Relaxed surfaces of BiCs2RbTe3 (P213)

Miller indices refer to the conventional cell with roughly a = 11.0 Å. A slab's termination, or an adsorbate's site, needn't be the most stable one. Unless it was free, the lattice is the bulk crystal's, which may come from another functional.

A (110) slab (8 Bi, 16 Cs, 8 Rb and 24 Te atoms), relaxed in r2SCAN+rVV10:
56
Lattice="10.9678 0 0 0 15.5107 0 0 0 31.2443" pbc="T T F"
Te 6.719 2.948 8.343
Te 10.779 4.635 8.934
Te 5.672 12.285 8.878
Cs 9.964 1.058 9.211
Rb 3.323 3.672 9.168
Bi 8.384 11.428 9.208
Cs 4.862 8.655 9.337
Bi 8.128 4.66 10.105
Rb 2.195 12.753 10.277
Cs 0.721 7.743 10.725
Te 8.192 8.948 10.691
Cs 6.293 0.035 10.8
Te 9.542 13.283 11.124
Te 2.53 0.674 11.176
Te 4.093 6.076 11.953
Te 8.317 2.972 12.507
Cs 0.887 3.838 12.522
Cs 6.285 11.672 12.6
Te 2.842 10.249 12.784
Cs 10.146 10.49 13.613
Cs 4.78 2.787 13.661
Rb 7.477 6.55 13.695
Bi 2.288 14.992 13.812
Bi 3.15 7.725 14.144
Te 0.415 6.895 14.556
Te 5.04 14.554 14.579
Rb 9.039 0.101 14.821
Te 1.474 1.695 15.453
Te 6.958 9.938 15.791
Rb 3.555 11.532 16.423
Te 5.899 4.738 16.688
Te 10.524 12.59 16.666
Bi 8.634 3.908 17.1
Bi 7.772 12.152 17.432
Rb 1.993 5.083 17.549
Cs 4.662 1.143 17.631
Cs 10.264 8.846 17.584
Te 8.326 1.384 18.46
Cs 0.801 15.472 18.644
Cs 6.371 7.795 18.722
Te 2.833 8.661 18.738
Te 9.576 5.557 19.291
Te 8.014 10.959 20.068
Te 4.059 13.861 20.12
Cs 0.809 11.598 20.444
Cs 6.205 3.891 20.519
Te 2.708 2.685 20.554
Rb 7.678 14.39 20.967
Bi 2.644 6.973 21.139
Cs 10.346 2.978 21.907
Bi 2.9 0.205 22.036
Cs 4.48 10.575 22.033
Rb 8.807 7.961 22.076
Te 5.295 6.998 22.31
Te 0.188 14.858 22.367
Te 1.235 8.685 22.901

A (100) slab (4 Bi, 8 Cs, 4 Rb and 12 Te atoms), relaxed in r2SCAN+rVV10 with the first 10 atoms held:
28
Lattice="10.9678 0 0 0 10.9678 0 0 0 26.4772" pbc="T T F"
Rb 7.456 1.972 11.267
Te 0.435 2.72 11.859
Cs 0.931 10.036 12.307
Cs 10.223 6.229 12.494
Te 8.248 9.588 12.803
Te 2.764 6.864 13.674
Cs 4.739 10.223 13.984
Cs 6.415 6.415 14.17
Te 5.919 2.764 14.618
Rb 1.972 3.512 15.21
Cs 1.315 0.733 8.152
Te 2.89 4.13 8.385
Cs 10.169 4.805 8.554
Te 10.67 8.376 9.158
Rb 3.591 7.342 10.006
Bi 7.94 8.629 10.091
Te 4.177 0.332 10.401
Te 7.005 5.922 10.362
Bi 3.206 3.038 10.99
Bi 8.69 2.446 15.487
Te 9.661 5.152 16.076
Te 1.521 10.529 16.116
Bi 2.456 7.823 16.386
Rb 9.075 9.11 16.471
Te 5.187 8.076 17.319
Cs 4.685 0.679 17.924
Te 8.374 1.354 18.092
Cs 6.799 4.751 18.325

A (111) slab (8 Bi, 16 Cs, 8 Rb and 24 Te atoms), relaxed in r2SCAN+rVV10 with the first 20 atoms held:
56
Lattice="15.5107 0 0 7.7554 13.4327 0 0 0 27.7064" pbc="T T F"
Cs 14.457 3.869 11.464
Cs 20.442 10.586 11.464
Cs 11.633 12.41 11.464
Te 12.301 0.759 12.442
Te 2.262 2.4 12.442
Te 8.703 10.273 12.442
Rb 18.299 6.087 13.032
Rb 11.633 7.974 13.032
Rb 16.6 12.804 13.032
Cs 7.755 4.478 13.184
Cs 5.195 1.478 14.522
Cs 11.633 3.76 14.522
Te 14.843 5.993 14.537
Cs 6.438 8.195 14.522
Te 18.41 9.858 14.537
Te 13.28 11.014 14.537
Rb 0 0 14.811
Te 8.734 2.047 16.085
Te 5.161 4.845 16.085
Te 9.371 6.54 16.085
Cs 13.158 6.037 8.102
Cs 19.214 8.376 8.102
Cs 14.16 12.452 8.102
Te 3.282 1.239 8.222
Te 12.797 2.223 8.222
Te 7.187 9.971 8.222
Rb 7.755 4.478 8.929
Cs 0 0 9.737
Te 16.519 6.546 9.863
Te 12.92 9.287 9.863
Te 17.093 11.033 9.863
Bi 10.88 2.064 10.256
Bi 4.103 2.978 10.256
Bi 8.283 8.39 10.256
Te 6.662 1.663 10.979
Te 10.739 4.938 10.979
Te 5.865 6.832 10.979
Bi 15.511 8.955 11.078
Bi 16.091 4.109 16.293
Bi 11.024 10.876 16.293
Bi 19.417 11.88 16.293
Cs 15.511 8.955 16.765
Te 2.888 0.18 17.222
Te 13.911 2.411 17.222
Te 6.467 10.841 17.222
Bi 7.755 4.478 17.279
Cs 12.824 6.069 17.896
Cs 19.354 8.072 17.896
Cs 14.354 12.725 17.896
Te 16.493 5.64 18.728
Te 12.149 9.762 18.728
Te 17.89 11.463 18.728
Rb 10.931 1.453 18.762
Rb 3.548 3.24 18.762
Rb 8.787 8.74 18.762
Cs 0 0 19.486

A (211) slab (12 Bi, 24 Cs, 12 Rb and 36 Te atoms), relaxed in r2SCAN+rVV10 with the first 49 atoms held:
84
Lattice="15.5107 0 0 0 18.9967 0 0 0 32.9026" pbc="T T F"
Te 7.088 6.88 12.668
Te 0.979 2.644 12.811
Te 10.685 0.548 13.227
Cs 14.194 8.961 13.387
Te 12.301 15.308 13.424
Rb 8.845 13.803 13.519
Cs 14.457 18.567 13.539
Te 12.917 5.282 13.744
Bi 8.312 4.522 13.826
Te 6.109 2.644 13.968
Te 10.654 10.524 13.956
Te 2.262 16.856 13.972
Te 1.616 6.88 14.309
Te 5.524 11.614 14.341
Bi 0 4.522 14.791
Rb 0 13.803 15.405
Cs 7.755 18.567 15.364
Cs 5.195 15.293 15.626
Cs 7.755 8.961 15.669
Rb 2.788 1.138 15.757
Cs 4.931 5.902 15.778
Bi 3.321 10.854 16.065
Rb 11.633 2.917 16.386
Cs 11.633 7.623 16.386
Bi 11.633 11.763 16.386
Cs 11.633 17.444 16.386
Te 8.703 5.282 16.596
Te 14.227 10.524 16.754
Te 14.843 0.548 17.145
Te 8.734 15.308 17.289
Te 2.93 13.212 17.705
Cs 6.438 2.628 17.865
Te 4.546 8.976 17.902
Rb 1.089 7.471 17.996
Cs 6.702 12.234 18.017
Te 5.161 17.946 18.222
Bi 0.557 17.186 18.304
Te 2.899 4.191 18.433
Te 10.017 10.524 18.449
Te 13.864 15.308 18.446
Te 9.371 0.548 18.787
Te 13.28 5.282 18.819
Bi 7.755 17.186 19.268
Cs 0 12.234 19.842
Rb 7.755 7.471 19.883
Cs 0 2.628 20.146
Cs 12.95 8.961 20.103
Rb 10.544 13.803 20.235
Cs 12.687 18.567 20.256
Te 1.28 13.38 9.016
Te 14.862 9.371 9.633
Te 13.094 17.987 9.864
Cs 1.187 16.977 10.125
Bi 1.692 10.859 10.196
Te 4.019 0.458 10.316
Cs 13.563 12.738 10.849
Cs 15.466 5.952 10.945
Rb 7.7 0.712 10.979
Cs 12.908 2.536 11.068
Cs 4.109 4.254 11.439
Bi 11.043 17.149 11.608
Cs 3.832 14.037 11.767
Te 6.672 16.543 12.344
Rb 4.024 8.954 12.488
Bi 4.519 18.443 12.904
Te 1.362 11.468 13.075
Bi 10.978 4.44 20.296
Rb 3.41 15.524 20.426
Bi 3.278 5.65 20.848
Cs 3.764 10.916 20.878
Te 0.977 18.051 21.038
Cs 4.011 1.548 21.144
Te 5.946 5.045 21.743
Te 10.452 6.709 22.016
Te 0.937 8.89 22.043
Te 12.081 2.662 22.296
Te 13.026 11.936 22.666
Cs 14.521 15.377 22.686
Cs 14.031 5.861 22.819
Te 1.937 4.179 22.942
Te 1.942 13.224 23.122
Rb 8.877 3.828 23.384
Bi 0.053 11.122 23.728
Rb 3.506 7.069 24.142

A (210) slab (12 Bi, 24 Cs, 12 Rb and 36 Te atoms), relaxed in r2SCAN+rVV10 with the first 28 atoms held:
84
Lattice="10.9678 0 0 0 24.5246 0 0 0 30.2617" pbc="T T F"
Cs 4.552 6.155 13.095
Te 5.919 9.812 13.315
Bi 8.62 8.76 13.376
Cs 0.745 4.572 13.678
Te 8.204 5.911 13.718
Bi 2.348 20.318 13.729
Te 8.248 24.297 13.702
Cs 0.931 0.417 13.881
Rb 1.972 9.617 14.249
Te 4.104 2.667 14.284
Te 6.864 14.89 14.304
Te 5.049 19.637 14.533
Cs 4.739 23.525 14.798
Rb 8.996 20.502 14.938
Rb 3.512 16.285 15.324
Cs 10.223 13.262 15.464
Te 10.532 17.15 15.728
Rb 7.456 2.645 16.013
Te 9.588 9.596 15.978
Te 1.38 21.897 15.958
Cs 6.415 11.846 16.38
Te 2.72 6.351 16.544
Bi 7.832 16.469 16.533
Cs 6.229 7.691 16.584
Te 2.764 12.49 16.56
Te 0.435 2.451 16.947
Bi 3.136 3.503 16.885
Cs 10.036 6.108 17.167
Cs 4.874 15.7 7.888
Bi 8.448 18.54 8.441
Te 5.708 19.348 8.406
Cs 0.737 14.174 8.69
Cs 0.854 9.95 8.858
Te 8.341 15.696 8.933
Te 4.003 12.311 9.226
Te 4.531 4.673 9.473
Bi 1.765 5.069 9.515
Te 7.136 0.905 9.563
Cs 4.98 8.625 9.824
Rb 2.221 19.286 9.852
Te 8.562 9.207 10.03
Cs 10.281 23.368 10.122
Rb 8.747 5.695 10.155
Te 0.081 2.577 10.6
Rb 3.76 1.483 10.855
Te 9.582 19.607 10.907
Rb 7.378 12.363 11.114
Cs 6.435 21.932 11.122
Te 1.317 7.246 11.261
Te 2.842 16.061 11.314
Cs 6.309 17.524 11.73
Te 2.72 22.337 11.673
Bi 3.193 13.205 11.843
Bi 8.194 2.032 11.889
Te 0.482 12.243 11.902
Cs 10.151 16.011 12.248
Cs 4.667 20.776 18.013
Te 5.966 0.019 18.36
Bi 2.71 10.23 18.372
Bi 8.677 23.582 18.419
Cs 0.825 19.263 18.532
Te 8.204 14.45 18.588
Te 8.326 20.726 18.948
Te 6.8 5.017 19.001
Cs 0.951 14.855 19.139
Rb 1.894 24.424 19.148
Rb 9.244 10.78 19.407
Te 4.098 17.18 19.355
Te 5.565 9.685 19.662
Rb 3.263 6.567 20.107
Cs 4.797 13.419 20.14
Te 3.078 3.056 20.232
Cs 10.464 3.638 20.438
Rb 7.705 17.5 20.409
Bi 7.249 7.193 20.747
Te 1.652 11.357 20.699
Te 10.015 7.589 20.788
Te 9.487 24.476 21.036
Te 2.857 21.091 21.329
Cs 6.338 2.313 21.403
Cs 6.221 22.613 21.571
Bi 2.964 18.247 21.821
Te 0.224 17.439 21.856
Cs 10.358 21.087 22.374

A (201) slab (12 Bi, 24 Cs, 12 Rb and 36 Te atoms), relaxed in r2SCAN+rVV10 with the first 32 atoms held:
84
Lattice="10.9678 0 0 0 24.5246 0 0 0 30.7426" pbc="T T F"
Bi 7.832 1.755 12.743
Cs 0.745 5.238 12.692
Cs 6.229 9.477 13.146
Bi 2.348 12.96 13.095
Cs 10.223 23.072 13.812
Te 2.72 8.381 13.917
Te 1.38 15.561 13.931
Rb 8.996 13.833 13.952
Te 5.049 12.899 14.147
Te 5.919 19.022 14.163
Te 4.104 4.078 14.32
Cs 10.036 8.56 14.562
Bi 8.62 18.217 14.843
Rb 1.972 19.427 15.027
Te 2.764 23.112 15.151
Cs 0.931 2.036 15.348
Cs 6.415 22.489 15.395
Te 8.248 1.413 15.591
Rb 7.456 5.098 15.716
Bi 3.136 6.307 15.9
Cs 4.552 15.964 16.181
Te 9.588 20.447 16.422
Te 0.435 5.502 16.58
Te 10.532 11.626 16.596
Te 6.864 8.963 16.812
Rb 3.512 10.692 16.79
Te 8.204 16.144 16.825
Cs 4.739 1.453 16.931
Bi 7.832 11.564 17.648
Cs 0.745 15.048 17.597
Bi 2.348 22.77 18
Cs 6.229 19.287 18.05
Bi 3.449 1.975 7.966
Cs 5.922 22.966 8.266
Cs 10.176 13.413 8.878
Te 2.483 23.786 8.931
Te 6.013 2.258 9.128
Te 1.848 3.883 9.24
Rb 9.147 4.037 9.222
Te 5.745 9.073 9.347
Cs 9.851 23.545 9.489
Te 4.399 19.742 9.658
Bi 8.435 8.336 9.906
Te 2.695 13.385 10.248
Cs 6.366 12.692 10.47
Cs 1.014 17.005 10.473
Rb 2.241 9.781 10.595
Cs 4.773 5.639 10.849
Te 8.429 15.889 10.914
Rb 7.807 19.434 11.118
Bi 3.069 21.722 11.154
Te 9.595 10.586 11.307
Te 0.452 20.58 11.375
Te 10.508 1.805 11.724
Cs 4.853 16.282 11.821
Rb 3.638 1.168 11.943
Te 6.876 23.614 11.906
Te 8.232 6.304 11.975
Te 1.392 0.91 18.837
Te 2.748 18.22 18.768
Rb 9.122 23.357 18.8
Cs 10.337 8.242 18.922
Te 5.024 22.72 19.019
Te 5.936 3.945 19.367
Te 4.111 13.939 19.435
Bi 8.553 2.802 19.589
Rb 2.323 5.091 19.625
Te 2.945 8.635 19.828
Cs 10.257 18.886 19.893
Rb 7.725 14.743 20.148
Cs 6.498 7.519 20.269
Cs 0.882 11.832 20.272
Te 8.179 11.139 20.495
Bi 2.951 16.188 20.837
Te 9.882 4.782 21.085
Cs 4.367 0.98 21.254
Te 0.262 15.451 21.395
Rb 3.663 20.487 21.521
Te 7.332 20.642 21.503
Te 0.529 22.266 21.615
Te 7.967 0.738 21.812
Cs 4.692 11.111 21.865
Cs 0.438 1.559 22.477
Bi 8.933 22.549 22.777
